Relaxed surfaces of CsLa4Ni9Ge10Zn (Cc)

Miller indices refer to the conventional cell with roughly a = 52.8 Å, b = 4.2 Å, c = 8.4 Å, beta = 94.5°. A slab's termination, or an adsorbate's site, needn't be the most stable one. Unless it was free, the lattice is the bulk crystal's, which may come from another functional.

A (100) slab (4 Cs, 40 Ge, 16 La, 36 Ni and 4 Zn atoms), relaxed in r2SCAN with the first 72 atoms held:
100
Lattice="8.4282 0 0 0 8.5007 0 0 0 42.6014" pbc="T T F"
Ge 0.394 0.292 12.561
Ge 4.608 3.958 12.561
Ge 0.394 4.542 12.561
Ge 4.608 8.209 12.561
La 2.436 2.131 14.118
La 6.65 2.119 14.118
La 2.436 6.382 14.118
La 6.65 6.369 14.118
Zn 0.338 0.021 15.121
Zn 4.553 4.229 15.121
Zn 0.338 4.272 15.121
Zn 4.553 8.479 15.121
Ge 2.446 0.005 16.616
Ge 0.337 2.145 16.612
Ge 4.551 2.105 16.612
Ge 6.66 4.245 16.616
Ge 2.446 4.256 16.616
Ge 0.337 6.396 16.612
Ge 4.551 6.356 16.612
Ge 6.66 8.495 16.616
Ni 2.445 2.131 17.708
Ni 6.659 2.119 17.708
Ni 2.445 6.381 17.708
Ni 6.659 6.37 17.708
La 0.339 0.003 19.086
La 4.553 4.248 19.086
La 0.339 4.253 19.086
La 4.553 8.498 19.086
Ge 2.447 2.127 20.202
Ge 6.662 2.123 20.202
Ge 2.447 6.377 20.202
Ge 6.662 6.374 20.202
Ni 2.434 0.003 21.399
Ni 0.343 2.144 21.407
Ni 4.557 2.106 21.407
Ni 6.648 4.247 21.399
Ni 2.434 4.254 21.399
Ni 0.343 6.394 21.407
Ni 4.557 6.357 21.407
Ni 6.648 8.497 21.399
Ge 0.331 0.012 22.601
Ge 4.545 4.238 22.601
Ge 0.331 4.262 22.601
Ge 4.545 8.489 22.601
La 2.441 2.108 23.796
La 6.655 2.142 23.796
La 2.441 6.358 23.796
La 6.655 6.393 23.796
Ni 0.329 0.018 25.048
Ni 4.543 4.232 25.048
Ni 0.329 4.269 25.048
Ni 4.543 8.482 25.048
Ge 6.648 0.051 26.207
Ge 0.338 2.148 26.211
Ge 4.552 2.103 26.211
Ge 2.434 4.199 26.207
Ge 6.648 4.302 26.207
Ge 0.338 6.398 26.211
Ge 4.552 6.353 26.211
Ge 2.434 8.449 26.207
Ni 2.444 2.071 27.43
Ni 6.658 2.179 27.43
Ni 2.444 6.321 27.43
Ni 6.658 6.43 27.43
La 0.318 0.033 28.551
La 4.532 4.217 28.551
La 0.318 4.283 28.551
La 4.532 8.468 28.551
Ge 2.474 1.884 29.932
Ge 6.688 2.367 29.932
Ge 2.474 6.134 29.932
Ge 6.688 6.617 29.932
Cs 4.19 4.26 8.518
Cs 8.405 8.491 8.518
Ge 2.099 1.716 10.745
Ge 6.314 2.534 10.745
Ge 1.982 5.965 10.757
Ge 6.196 6.786 10.757
Ni 6.69 0.42 11.611
Ni 4.259 1.774 11.598
Ni 0.045 2.477 11.598
Ni 2.476 3.831 11.611
Ni 6.691 4.673 11.601
Ni 4.17 6.019 11.63
Ni 8.384 6.732 11.63
Ni 2.477 8.078 11.601
Ni 6.251 0.355 30.979
Ni 0.361 1.697 31.017
Ni 4.575 2.552 31.004
Ni 2.144 3.908 31.008
Ni 6.358 4.593 31.007
Ni 0.36 5.949 31.004
Ni 4.575 6.804 31.017
Ni 2.037 8.146 30.979
Ge 4.045 0.436 31.815
Ge 8.4 3.822 31.837
Ge 4.186 4.679 31.837
Ge 8.259 8.065 31.815
Cs 6.274 2.105 34.067
Cs 2.06 6.396 34.067

A (110) slab (6 Cs, 60 Ge, 24 La, 54 Ni and 6 Zn atoms), relaxed in r2SCAN with the first 54 atoms held:
150
Lattice="8.4282 0 0 -2.1295 26.3074 0 0 0 29.4834" pbc="T T F"
Ge 6.262 2.074 12.426
Ni 0.004 2.93 12.538
Ni 2.097 22.366 12.684
Ge -0.087 23.192 12.82
La 2.436 5.4 13.087
La 6.65 5.399 13.099
Ge 2.048 2.011 13.215
Ni 4.218 2.873 13.243
Ge 0.337 7.888 13.274
Ge 4.551 7.885 13.314
Ni 2.445 8.978 13.377
Ni 6.659 8.977 13.389
Ge 2.447 11.464 13.583
Ge 6.662 11.464 13.586
Ni 0.343 12.667 13.663
Ni 4.557 12.664 13.701
La 2.441 15.045 13.892
La 6.655 15.048 13.857
Ge 0.338 17.456 14.047
Ni 4.577 22.274 14.043
Ge 4.552 17.452 14.092
Ni 6.658 18.673 14.114
Ge 6.688 21.182 14.13
Ni 2.444 18.664 14.222
Ni 6.693 2.756 14.599
Ge 2.474 21.143 14.611
Cs 2.097 25.629 14.71
Ge 0.394 3.7 14.794
Cs 6.311 25.625 14.754
Ni 0.363 22.207 14.872
Zn 0.338 6.229 15.271
Zn 4.553 6.226 15.313
Ni 2.478 2.689 15.418
Ge 4.608 3.653 15.376
Ge 2.446 7.719 15.408
Ge 6.66 7.718 15.418
La 0.339 10.181 15.61
La 4.553 10.18 15.615
Ni 2.434 12.486 15.796
Ni 6.648 12.485 15.803
Ge 0.331 13.684 15.884
Ge 4.545 13.682 15.908
Ni 0.329 16.124 16.076
Ni 4.543 16.121 16.112
Ge 6.648 17.282 16.136
Ge 2.434 17.273 16.239
Ni 6.311 22.079 16.229
Ge 4.127 22.916 16.227
La 0.318 19.617 16.344
La 4.532 19.612 16.41
Ge 6.262 1.731 16.663
Ni 0.004 2.586 16.775
Ni 2.097 22.023 16.92
Ge -0.087 22.848 17.057
Ge 6.153 2.879 8.17
Ni -0.119 3.474 8.524
La 6.676 5.991 8.746
Ge 2.034 2.802 8.751
La 2.436 5.955 8.788
Ge 4.547 8.344 8.915
Ge 0.352 8.381 8.861
Ni 4.195 3.318 9.13
Ni 2.457 9.421 9.296
Ni 6.66 9.403 9.312
Ge 2.442 11.938 9.363
Ge 6.652 11.932 9.366
Ge 4.51 17.913 9.589
La 2.424 15.397 9.724
La 6.655 15.363 9.702
Ge 0.332 17.807 9.736
Ni 0.331 12.89 9.813
Ni 4.547 12.897 9.824
Ni 4.538 20.409 9.769
Ni 6.618 18.889 9.944
Ge -1.666 21.204 9.985
Ni 2.451 19.004 10.082
Cs 2.032 26.029 10.198
Cs 6.294 26.078 10.159
Ge 2.415 21.45 10.319
Ni 6.644 3.244 10.425
Ge 0.367 4.208 10.649
Ni 0.248 22.244 10.751
Zn 0.348 6.692 10.933
Zn 4.558 6.6 10.965
Ni 2.417 3.092 11.143
Ge 4.571 4.047 11.205
Ge 2.47 8.07 11.166
Ge 6.644 8.058 11.183
La 0.336 10.534 11.311
La 4.554 10.546 11.336
Ni 2.45 12.891 11.598
Ni 6.644 12.892 11.602
Ge 0.336 14.092 11.773
Ge 4.542 14.127 11.777
Ni 0.327 16.447 11.845
Ni 4.532 16.529 11.786
Ge 4.132 23.085 11.824
Ge 6.673 17.59 11.905
Ge 2.401 17.595 11.979
Ni 6.329 22.357 12
La 0.338 19.923 12.18
La 4.494 19.897 12.3
Ge 2.061 1.713 17.479
Ni 4.248 2.609 17.489
La 2.437 5.111 17.505
La 6.672 5.161 17.486
Ge 4.536 7.55 17.608
Ge 0.348 7.557 17.552
Ni 2.44 8.633 17.645
Ni 6.66 8.61 17.68
Ge 6.656 11.039 17.71
Ge 2.443 11.051 17.7
Ni 0.328 12.274 17.875
Ni 4.552 12.265 17.888
La 2.434 14.695 18.126
La 6.657 14.692 18.095
Ge 0.314 17.105 18.301
Ge 4.567 17.086 18.33
Ni 6.646 18.321 18.379
Ge 6.645 20.798 18.357
Ni 4.469 21.889 18.419
Ni 2.446 18.211 18.469
Ni 6.587 2.699 18.689
Ge 2.462 20.552 18.66
Ni 0.409 21.722 18.97
Ge 0.285 3.353 19.212
Cs 2.254 25.331 19.24
Ni 2.521 2.84 19.387
Cs -1.995 25.477 19.49
Ge 4.689 3.6 19.583
Ni 2.438 12.292 19.648
Ni 6.656 12.307 19.65
Zn 0.337 6.065 19.721
Zn 4.567 6.144 19.827
La 0.347 9.931 19.835
La 4.554 9.9 19.844
Ge 2.435 7.55 19.863
Ge 6.685 7.556 19.91
Ge 0.334 13.265 20.096
Ge 4.545 13.26 20.092
Ni 0.32 15.718 20.207
Ni 4.54 15.708 20.229
Ni 6.625 21.834 20.364
Ge 2.432 16.847 20.545
Ge 6.636 16.882 20.465
La 0.281 19.182 20.597
La 4.564 19.197 20.609
Ni 2.349 21.788 20.568
Ge 4.501 22.359 20.809
Ge 0.231 22.374 21.168

A (001) slab (4 Cs, 40 Ge, 16 La, 36 Ni and 4 Zn atoms), relaxed in r2SCAN with the first 48 atoms held:
100
Lattice="4.2503 0 0 2.1252 26.3077 0 0 0 33.1414" pbc="T T F"
Ni 2.536 23.781 12.888
La 4.244 21.273 13.05
Ni 4.245 17.695 13.349
Ge 2.12 18.783 13.262
Ni 2.122 14.015 13.637
Ge 4.249 15.209 13.553
La 4.268 11.626 13.838
Ge 2.177 9.223 14.026
Ni 2.472 4.423 14.078
Ni 4.304 8.004 14.135
Cs 4.228 1.018 14.354
Ge 4.492 5.513 14.368
Ni 4.604 23.915 14.623
Ge 2.417 23 15.088
Zn 2.147 20.444 15.24
Ge 4.27 18.957 15.36
La 2.128 16.491 15.562
Ge 2.137 12.988 15.838
Ni 4.269 14.178 15.753
Ni 2.144 10.549 16.034
Ge 4.273 9.39 16.137
Ge 1.709 3.756 16.169
La 2.158 7.056 16.307
Ni 3.834 4.605 16.551
Ge 3.855 24.939 16.591
Ni 5.965 24.123 17.089
La 4.256 21.614 17.25
Ni 4.256 18.036 17.549
Ge 2.131 19.124 17.462
Ni 2.129 14.356 17.837
Ge 4.252 15.55 17.754
La 4.233 11.968 18.038
Ge 2.074 9.564 18.226
Ni 1.778 4.764 18.278
Ni 4.196 8.346 18.336
Cs 4.272 1.359 18.555
Ge 4.009 5.854 18.568
Ni 3.897 24.256 18.823
Ge 6.083 23.341 19.289
Zn 2.104 20.785 19.441
Ge 4.23 19.298 19.56
La 2.123 16.833 19.762
Ge 2.113 13.329 20.038
Ni 4.231 14.52 19.954
Ni 2.107 10.89 20.234
Ge 4.228 9.731 20.338
Ge 2.542 4.097 20.369
La 2.092 7.397 20.507
Ge 3.966 23.829 8.15
La 4.24 20.727 8.78
Ni 6.096 23.343 8.787
Ge 2.121 18.326 8.881
Ge 4.259 14.761 9.347
Ni 4.244 17.28 9.283
Ge 2.219 8.979 9.682
La 4.307 11.375 9.655
Ni 2.137 13.804 9.784
Cs 0.088 0.62 9.909
Ni 4.352 7.848 9.948
Ge 4.295 5.453 10.08
Ni 2.17 4.577 10.382
Ni 3.945 23.444 10.439
Zn 2.096 20.029 10.94
Ge 1.873 22.555 10.926
Ge 4.219 18.621 11.148
La 2.118 16.146 11.301
Ni 4.269 13.798 11.586
Ge 2.15 12.586 11.745
Ni 2.161 10.214 11.803
Ge 4.292 9.105 11.91
La 2.189 6.753 12.098
Ge 2.242 3.21 12.158
Ni 4.368 4.267 12.195
Ge 4.657 24.568 12.362
Ni 0.408 4.933 20.719
Ge 4.633 25.216 20.816
Ni 2.515 24.388 21.3
La 4.329 21.831 21.645
Ge 2.149 19.436 21.715
Ni 4.268 18.385 21.811
Ge 4.279 15.96 21.852
Ni 2.154 14.73 22.016
La 4.27 12.291 22.26
Ge 2.154 9.888 22.452
Ni 2.284 5.091 22.558
Ge 4.35 6.337 22.57
Ni 4.28 8.708 22.553
Ni 4.557 24.258 22.89
Cs 0.258 1.474 23.183
Ge 2.406 23.534 23.508
Ni 4.286 14.679 23.779
Zn 2.273 20.895 23.909
La 2.205 17.093 23.975
Ge 4.383 19.452 24.033
Ge 2.161 13.714 24.205
Ni 4.425 4.993 24.347
Ni 2.18 11.239 24.357
Ge 4.311 10.076 24.633
La 2.201 7.717 24.656
Ge 2.304 4.471 24.847

A (001) slab (6 Cs, 60 Ge, 24 La, 54 Ni and 6 Zn atoms), relaxed in r2SCAN with the first 48 atoms held:
150
Lattice="4.2503 0 0 2.1252 26.3077 0 0 0 41.542" pbc="T T F"
Ni 5.965 24.123 17.089
La 4.256 21.614 17.25
Ni 4.256 18.036 17.549
Ge 2.131 19.124 17.462
Ni 2.129 14.356 17.837
Ge 4.252 15.55 17.754
La 4.233 11.968 18.038
Ge 2.074 9.564 18.226
Ni 1.778 4.764 18.278
Ni 4.196 8.346 18.336
Cs 4.272 1.359 18.555
Ge 4.009 5.854 18.568
Ni 3.897 24.256 18.823
Ge 6.083 23.341 19.289
Zn 2.104 20.785 19.441
Ge 4.23 19.298 19.56
La 2.123 16.833 19.762
Ge 2.113 13.329 20.038
Ni 4.231 14.52 19.954
Ni 2.107 10.89 20.234
Ge 4.228 9.731 20.338
Ge 2.542 4.097 20.369
La 2.092 7.397 20.507
Ni 0.416 4.946 20.751
Ge 4.646 25.28 20.791
Ni 2.536 24.464 21.289
La 4.244 21.955 21.45
Ni 4.245 18.377 21.749
Ge 2.12 19.466 21.663
Ni 2.122 14.697 22.037
Ge 4.249 15.891 21.954
La 4.268 12.309 22.239
Ge 2.177 9.905 22.427
Ni 2.472 5.105 22.479
Ni 4.304 8.687 22.536
Cs 4.228 1.7 22.755
Ge 4.492 6.195 22.768
Ni 4.604 24.598 23.024
Ge 2.417 23.682 23.489
Zn 2.147 21.126 23.641
Ge 4.27 19.639 23.76
La 2.128 17.174 23.962
Ge 2.137 13.67 24.238
Ni 4.269 14.861 24.154
Ni 2.144 11.231 24.435
Ge 4.273 10.072 24.538
Ge 1.709 4.438 24.569
La 2.158 7.738 24.708
Ge 3.981 23.828 8.135
La 4.24 20.72 8.739
Ge 2.122 18.31 8.846
Ni 6.111 23.34 8.77
Ni 4.246 17.26 9.254
Ge 4.263 14.755 9.361
Ge 2.205 9.021 9.676
La 4.305 11.412 9.672
Ni 2.142 13.799 9.818
Cs 0.073 0.613 9.912
Ni 4.333 7.876 9.929
Ge 4.268 5.471 10.067
Ni 2.14 4.587 10.39
Ni 3.958 23.432 10.423
Zn 2.096 20.019 10.893
Ge 1.884 22.547 10.906
Ge 4.22 18.616 11.103
La 2.122 16.148 11.297
Ni 4.275 13.81 11.61
Ni 2.162 10.244 11.804
Ge 2.156 12.608 11.801
Ge 4.289 9.145 11.889
La 2.175 6.788 12.066
Ge 2.177 3.234 12.183
Ni 4.301 4.275 12.157
Ge 4.68 24.539 12.353
Ni 2.561 23.748 12.893
La 4.236 21.238 12.993
Ge 2.119 18.787 13.236
Ni 4.244 17.717 13.309
Ge 4.253 15.242 13.559
Ni 2.125 14.044 13.696
La 4.284 11.619 13.912
Ge 2.185 9.251 14.022
Ni 2.412 4.435 14.123
Ni 4.313 8.057 14.086
Ge 4.44 5.527 14.263
Cs 4.18 0.991 14.369
Ni 4.614 23.891 14.612
Ge 2.426 22.994 15.087
Zn 2.147 20.443 15.22
Ge 4.273 18.956 15.346
La 2.132 16.501 15.56
Ni 4.267 14.192 15.749
Ge 2.138 12.99 15.861
Ge 4.264 9.377 16.14
Ni 2.14 10.552 16.053
Ge 1.707 3.753 16.192
La 2.134 7.044 16.275
Ni 3.84 4.625 16.545
Ge 3.855 24.928 16.581
Ni 3.834 5.28 24.942
Ge 3.815 25.572 25.011
Ni 5.927 24.762 25.513
La 4.251 22.263 25.709
Ge 2.133 19.834 25.87
Ni 4.26 18.749 25.978
Ge 4.259 16.242 26.138
Ni 2.132 15.039 26.24
La 4.246 12.651 26.426
Ge 2.09 10.258 26.615
Ni 1.825 5.41 26.703
Ni 4.212 9.034 26.709
Ge 4.041 6.522 26.946
Cs 4.243 2.018 27.049
Ni 3.836 24.873 27.228
Ge 6.021 23.986 27.739
Zn 2.121 21.442 27.948
La 2.143 17.534 28.109
Ge 4.248 19.963 28.05
Ni 4.256 15.188 28.306
Ge 2.136 13.989 28.429
Ni 2.128 11.559 28.646
Ge 4.25 10.418 28.706
La 2.112 8.08 28.818
Ge 2.446 4.732 28.875
Ni 4.581 5.609 29.126
Ge 4.577 25.852 29.233
Ni 2.463 25.042 29.74
La 4.323 22.487 30.132
Ge 4.291 16.616 30.219
Ge 2.152 20.078 30.182
Ni 4.272 19.028 30.27
Ni 2.166 15.398 30.396
La 4.283 12.958 30.645
Ge 2.165 10.553 30.835
Ge 4.347 7.052 30.942
Ni 4.291 9.407 30.924
Ni 2.261 5.807 30.978
Ni 4.512 24.93 31.327
Cs 0.212 2.168 31.61
Ge 2.365 24.205 31.954
Ni 4.298 15.342 32.156
La 2.206 17.72 32.385
Zn 2.26 21.544 32.376
Ge 4.375 20.093 32.496
Ge 2.172 14.378 32.591
Ni 4.389 5.723 32.744
Ni 2.187 11.912 32.739
La 2.206 8.407 33.047
Ge 4.318 10.753 33.019
Ge 2.267 5.177 33.252

A (712) slab (8 Cs, 80 Ge, 32 La, 72 Ni and 8 Zn atoms), relaxed in r2SCAN with the first 76 atoms held:
200
Lattice="11.9706 0 0 -2.9059 28.831 0 0 0 28.0225" pbc="T T F"
Ge 0.353 16.01 11.851
La 9.123 9.129 12.144
La 3.113 9.119 12.166
Ge 5.996 15.868 12.161
Ge 9.136 17.921 12.235
Ge 5.596 23.602 12.174
Ni 0.114 2.343 12.344
Ni 6.091 2.34 12.352
Ni 1.613 6.325 12.512
Ni 4.601 6.322 12.541
Ni 7.594 6.323 12.517
Ni 10.614 6.333 12.516
Ni 0.142 10.27 12.66
Ni 6.101 10.259 12.684
Ge 2.559 17.677 12.768
Ge 3.41 25.317 12.779
La 3.101 3.595 12.924
La 9.09 3.596 12.92
Ge 7.592 0.73 13.24
Ge 8.981 25.146 13.153
Ge 1.578 0.718 13.266
Ge 4.583 0.725 13.26
Ge 10.576 0.728 13.253
Ni -1.347 16.497 13.343
Ge 0.113 4.61 13.386
Ge 6.096 4.609 13.388
Ni 7.943 16.424 13.547
Ni 1.67 23.964 13.454
Ni 9.151 12.444 13.633
Cs -0.1 20.118 13.639
Cs 5.917 20.131 13.61
La 0.16 26.664 13.576
La 6.154 26.668 13.568
Ni 3.089 12.413 13.703
Ni -1.023 23.866 13.652
Ni 4.146 16.294 13.788
Ni 7.154 23.757 13.907
Zn 3.179 27.582 13.981
Zn 9.134 27.569 14.008
La 6.083 13.444 14.143
La 0.145 13.463 14.101
Ni 1.367 16.181 14.08
Ni 4.379 23.625 14.178
Ge 3.089 6.79 14.385
Ge 9.091 6.797 14.37
Ge 9.125 22.589 14.389
Ge 1.575 10.682 14.547
Ge 4.595 10.691 14.537
Ge 7.633 10.712 14.481
Ge 10.613 10.704 14.508
Ge 9.306 14.766 14.573
La 0.095 7.875 14.888
La 6.105 7.885 14.866
Ge 2.977 14.624 14.882
Ge 2.578 22.357 14.896
Ge 6.117 16.677 14.957
Ni 3.073 1.096 15.073
Ni 9.066 1.099 15.066
Ni 4.576 5.079 15.238
Ni 7.595 5.088 15.238
Ni 10.566 5.081 15.234
Ni 1.583 5.077 15.262
Ni 3.083 9.015 15.405
Ni 9.094 9.026 15.382
Ge -0.459 16.433 15.49
Ge 0.392 24.072 15.501
La 0.083 2.351 15.645
La 6.072 2.352 15.642
Ge 5.963 23.901 15.875
Ge -1.341 28.312 15.981
Ge 1.668 28.317 15.962
Ge 4.652 28.315 15.974
Ge 7.625 28.305 15.988
Ge 3.077 3.365 16.11
Ge 9.065 3.366 16.107
Ni 7.606 15.253 16.065
Ni 3.184 14.898 8.631
La 6.198 15.931 8.658
La 0.166 15.998 8.696
Ni -1.795 18.707 8.712
Ni 9.134 14.676 8.801
Ni 7.564 18.483 8.796
Ge 1.579 13.164 9.017
Ge 3.134 9.262 9.073
Ge 9.115 9.289 9.065
Ge -1.126 13.125 9.092
Ge 4.751 13.149 9.073
Ge 7.421 13.097 9.131
Ge 3.343 17.159 9.188
La 0.165 10.277 9.397
La 6.102 10.28 9.442
Ge 9.066 16.94 9.445
Ge 8.364 25.283 9.494
Ge 0.213 19.176 9.617
Ni 3.133 11.495 9.835
Ni 9.134 11.529 9.822
Ge 5.549 18.799 9.863
Cs 2.989 21.714 10.046
Ge 6.34 26.679 10.026
Ni 3.139 3.575 10.107
Ni 9.083 3.558 10.094
Ni 1.839 7.604 10.073
Ni 4.412 7.596 10.082
Ni 7.827 7.618 10.079
Ni 10.388 7.609 10.071
La 6.107 4.926 10.184
La 0.134 4.955 10.167
Ge 10.825 2.064 10.33
Ge 0.089 26.386 10.327
Ge 1.448 2.029 10.361
Ge 4.796 1.978 10.35
Ge 7.384 2.005 10.371
Cs 8.914 21.559 10.392
Ni 1.668 17.748 10.64
Ge 3.12 5.786 10.711
Ge 9.102 5.781 10.703
Zn 3.109 0.127 10.811
Zn 9.13 0.24 10.821
La 3.192 27.916 10.812
Ni -0.986 17.641 10.896
Ni 4.761 25.303 10.89
La -2.771 28.039 10.863
Ni 0.213 13.732 11.016
Ni 1.974 25.224 11.045
Ni 6.081 13.682 11.096
Ni 7.15 17.507 11.095
Ni -1.891 25.242 11.111
La 3.16 14.71 11.411
Ni 4.411 17.452 11.359
La 9.101 14.674 11.464
Ni 7.372 24.918 11.528
Ge 0.13 8.042 11.631
Ge 6.112 8.031 11.642
Ge 0.121 23.996 11.627
Ge 1.664 11.953 11.729
Ge 10.644 11.962 11.699
Ge 4.569 11.927 11.773
Ge 7.627 11.937 11.756
Ni 4.948 15.196 16.236
La 3.155 25.443 16.239
Cs 2.909 18.991 16.281
Ni -1.389 22.736 16.276
La 9.121 25.479 16.25
Ni 6.155 11.192 16.426
Ni 1.094 15.052 16.433
Cs 8.83 18.861 16.429
Ni 7.945 22.696 16.351
Ni 0.071 11.088 16.494
Ni 4.077 22.636 16.661
Zn 0.18 26.303 16.729
La 9.08 12.228 16.811
Ni 10.299 14.871 16.797
Zn 6.112 26.305 16.819
Ge 6.076 21.363 16.947
Ni 1.425 22.499 16.918
La 3.132 12.277 16.974
Ge 0.096 5.648 17.084
Ge 6.082 5.631 17.052
Ge 4.557 9.504 17.23
Ge 10.44 9.44 17.296
Ge 1.705 9.468 17.267
Ge 7.688 9.484 17.284
Ge 6.295 13.573 17.396
Ge -0.008 13.294 17.483
Ge -0.322 21.02 17.46
La 9.068 6.53 17.566
La 3.106 6.557 17.559
Ge 3.046 15.694 17.562
Ni 1.384 3.811 17.712
Ni 4.769 3.819 17.699
Ni 7.376 3.811 17.705
Ni 10.755 3.823 17.706
Ni 6.103 7.84 17.695
Ni 0.103 7.867 17.726
Ni -2.845 28.658 17.871
Ni 3.158 28.674 17.854
Ge 8.412 15.039 18.186
Ge 9.199 23.027 18.305
La 3.068 1.179 18.387
La 9.052 1.165 18.387
Ni 4.354 14.141 18.527
Ni 1.888 14.041 18.611
Ge 0.074 2.12 18.666
Ge 6.063 2.127 18.664
Ge 2.969 22.911 18.745
Ge -1.221 27.103 18.747
Ni 7.368 21.715 18.782
Ge 1.52 27.134 18.786
Ge 7.493 27.115 18.846
Ni 4.941 21.518 18.916
Ge 4.731 27.12 18.878
La 0.077 24.144 19.067
La 6.098 24.082 19.099
Ni 1.032 21.48 19.241
Cs 0.037 17.245 19.402
Ni -1.389 21.553 19.362
Cs 5.726 17.535 19.453
Zn 3.09 25.34 19.523
Zn 9.104 25.325 19.492
Ge 3.041 20.595 19.752

A (11 1 -2) slab (8 Cs, 80 Ge, 32 La, 72 Ni and 8 Zn atoms), relaxed in r2SCAN with the first 89 atoms held:
200
Lattice="11.9706 0 0 5.8414 30.1823 0 0 0 26.3541" pbc="T T F"
Ni 1.21 5.325 11.251
La 3.169 8.237 11.298
La 9.163 8.233 11.29
Cs 2.991 1.484 11.421
Cs 8.946 1.5 11.447
Ge 4.676 11.139 11.351
Ge 7.66 11.148 11.36
Ge 10.633 11.153 11.375
Ge 13.638 11.152 11.366
La 3.156 14.036 11.437
La 9.138 14.038 11.441
Ge 11.93 26.518 11.433
Ni 10.406 5.468 11.516
Ni 4.632 16.782 11.584
Ni 7.62 16.802 11.603
Ni 10.612 16.784 11.588
Ni 13.632 16.789 11.58
Ni 16.558 27.845 11.614
La 9.123 19.603 11.693
La 15.084 19.615 11.714
Ge 7.633 22.424 11.774
Ge 10.613 22.442 11.796
Ge 4.595 22.458 11.823
Ge 13.545 22.46 11.837
Ni 13.877 27.968 11.792
Ge 6.419 6.803 11.926
La 9.097 25.205 11.918
La 15.036 25.228 11.959
Ni 10.08 28.087 12.038
Ni 6.15 12.837 12.118
Ni 12.127 12.841 12.125
Ge 11.989 7.007 12.283
Ge 6.107 18.573 12.301
Ge 12.109 18.565 12.286
Ni 7.301 28.258 12.301
Ge 12.051 29.259 12.411
Ge 3.181 5.034 12.48
Ni 6.133 24.23 12.473
Ni 12.041 24.268 12.539
Ge 17.445 29.549 12.92
Ge 8.604 5.31 12.964
Ni 4.679 6.561 13.419
Zn 3.169 10.584 13.39
Zn 9.124 10.599 13.416
Ge 9.114 16.489 13.488
Ge 15.102 16.488 13.486
Ni 1.985 6.664 13.613
Ni 9.094 22.17 13.669
Ni 15.053 22.183 13.691
Ge 15.24 27.831 13.737
Ni 10.162 6.807 13.851
La 6.145 9.715 13.89
La 12.121 9.719 13.898
Cs 5.927 2.982 14.047
Cs 11.944 2.966 14.02
Ge 4.642 12.63 13.959
Ge 7.615 12.635 13.975
Ge 10.62 12.634 13.966
Ge 13.629 12.621 13.951
La 6.119 15.52 14.04
La 12.108 15.518 14.037
Ge 8.911 28 14.033
Ni 7.387 6.95 14.116
Ni 4.601 18.284 14.203
Ni 7.594 18.266 14.188
Ni 10.614 18.271 14.18
Ni 13.584 18.263 14.184
Ni 13.54 29.327 14.214
La 6.105 21.085 14.293
La 12.065 21.097 14.314
Ge 7.594 23.924 14.396
Ge 10.527 23.942 14.437
Ge 13.548 23.94 14.423
Ge 16.585 23.906 14.374
Ni 10.858 29.45 14.392
Ge 3.401 8.285 14.526
La 6.079 26.687 14.518
La 12.017 26.71 14.559
Ni 7.062 29.569 14.638
Ni 3.132 14.319 14.717
Ni 9.109 14.323 14.725
Ge 8.971 8.489 14.883
Ge 9.091 20.047 14.886
Ge 15.059 20.055 14.901
Ni 16.253 29.74 14.901
Ge 3.192 0.559 15.01
Ge 12.133 6.516 15.08
Ni 9.023 25.75 15.139
Ni 15.085 25.712 15.072
Zn 9.177 7.896 8.08
Zn 3.164 7.762 8.16
Ni 10.732 4.104 8.418
Ge 3.161 13.532 8.447
Ge 9.142 13.549 8.446
Cs 0.09 0.016 8.524
Ni 7.612 4.208 8.497
Ni 4.843 4.329 8.604
La 6.156 6.63 8.609
Ge 4.763 9.67 8.621
Ge 7.544 9.718 8.593
Cs 11.802 29.441 8.563
La 12.169 6.676 8.665
Ge 10.787 9.722 8.665
Ge 13.533 9.68 8.672
La 6.148 12.602 8.811
La 12.143 12.623 8.814
Ge 9.09 24.765 8.765
Ni 1.225 4.285 8.86
Ni 9.125 19.422 8.939
Ni 15.068 19.419 8.941
Ge 15.066 24.754 8.866
La 6.119 17.993 9.144
La 12.108 17.984 9.139
Ge 9.268 5.635 9.243
Ge 7.419 20.945 9.239
Ge 4.786 20.951 9.241
Ge 10.814 20.984 9.186
Ge 13.377 20.973 9.216
Ni 4.44 15.325 9.252
Ni 7.837 15.32 9.255
Ni 10.416 15.332 9.265
Ni 13.837 15.313 9.255
La 6.099 23.758 9.258
Ni 7.537 26.36 9.299
La 12.059 23.883 9.378
Ge 3.087 5.497 9.536
Ni 3.167 11.316 9.453
Ni 9.149 11.343 9.457
Ni 16.514 26.439 9.477
Ge 9.112 17.22 9.713
Ge 15.109 17.22 9.706
Ni 13.741 26.458 9.733
Ni 9.115 22.603 9.81
Ni 15.047 22.601 9.846
Ni 10.148 26.578 9.822
Ge 15.137 28.257 9.862
Ge 6.227 3.444 10.122
Ge 8.523 28.156 10.313
Ge 11.653 3.766 10.435
Zn 6.186 9.073 10.718
Zn 12.144 9.094 10.788
Ni 7.717 5.125 10.872
Ge 6.14 14.994 10.87
Ge 12.128 14.998 10.869
Ni 4.994 5.205 11.081
Ni 6.097 20.69 11.241
Ni 12.089 20.679 11.237
Ge 6.188 26.274 11.204
Ge 8.611 0.964 15.333
Ge 5.51 6.825 15.586
Ni 1.613 8.09 15.914
Ge 12.09 17.907 16.046
Ge 6.11 17.878 16.054
Ni 10.976 8.172 16.217
Ni 6.102 23.644 16.347
Ge 12.153 29.193 16.339
Ni 7.054 8.36 16.388
La 3.13 11.336 16.446
Zn 12.097 12.234 16.397
Ni 12.022 23.677 16.382
La 9.062 11.253 16.503
Ni 4.81 19.749 16.49
Ni 7.39 19.755 16.496
Ni 10.787 19.769 16.499
Ni 13.356 19.787 16.508
Zn 6.106 12.448 16.585
Ni 4.308 8.582 16.702
Ge 10.432 14.127 16.747
Ge 13.764 14.168 16.736
La 9.12 17.097 16.65
La 15.069 17.122 16.659
Ge 5.892 29.316 16.701
Ni 4.661 0.541 16.755
Ge 7.865 14.207 16.761
Ge 4.37 14.251 16.763
Ni 12.085 15.748 16.823
Ni 1.984 0.573 16.914
Ni 6.129 15.729 16.883
La 9.057 22.502 16.911
La 15.068 22.492 16.882
Ge 13.699 25.309 17.006
Ge 16.443 25.309 17.04
Ge 7.662 25.346 17.111
Ge 10.384 25.36 17.091
Ni 9.916 0.637 17.183
Ge 12.322 9.787 17.192
Ni 12.058 26.994 17.224
La 15.032 28.15 17.183
Ni 7.44 0.735 17.3
Cs 8.933 4.297 17.257
Cs 2.845 4.564 17.319
Ge 5.945 10.095 17.336
Ge 6.088 21.503 17.339
Ni 6.043 27.047 17.259
La 8.992 28.234 17.252
Ge 9.036 7.937 17.392
Ge 12.057 21.534 17.363
Ge 11.977 1.443 17.658
Ge 5.737 2.033 17.97
Ge 2.393 8.552 18.042
